Relaxed surfaces of NaRbAl2Si2 (Pmma)

Miller indices refer to the conventional cell with roughly a = 5.9 Å, b = 5.9 Å, c = 8.8 Å. A slab's termination, or an adsorbate's site, needn't be the most stable one. Unless it was free, the lattice is the bulk crystal's, which may come from another functional.

A (001) slab (8 Al, 4 Na, 4 Rb and 8 Si atoms), relaxed in r2SCAN:
24
Lattice="5.8795 0 0 0 5.9183 0 0 0 31.0028" pbc="T T F"
Rb 2.94 4.439 7.884
Na 0 1.48 8.722
Si 2.94 1.48 9.629
Si 0 4.439 9.686
Al 1.504 2.96 11.166
Al 4.376 2.96 11.166
Al 1.504 5.917 11.166
Al 4.376 5.917 11.166
Si 0 1.48 12.647
Si 2.94 4.439 12.702
Na 0 4.439 13.662
Rb 2.94 1.48 14.375
Rb 2.94 4.439 16.628
Na 0 1.48 17.341
Si 2.94 1.48 18.301
Si 0 4.439 18.356
Al 1.504 0.001 19.837
Al 4.376 0.001 19.837
Al 1.504 2.958 19.837
Al 4.376 2.958 19.837
Si 0 1.48 21.317
Si 2.94 4.439 21.374
Na 0 4.439 22.28
Rb 2.94 1.48 23.119
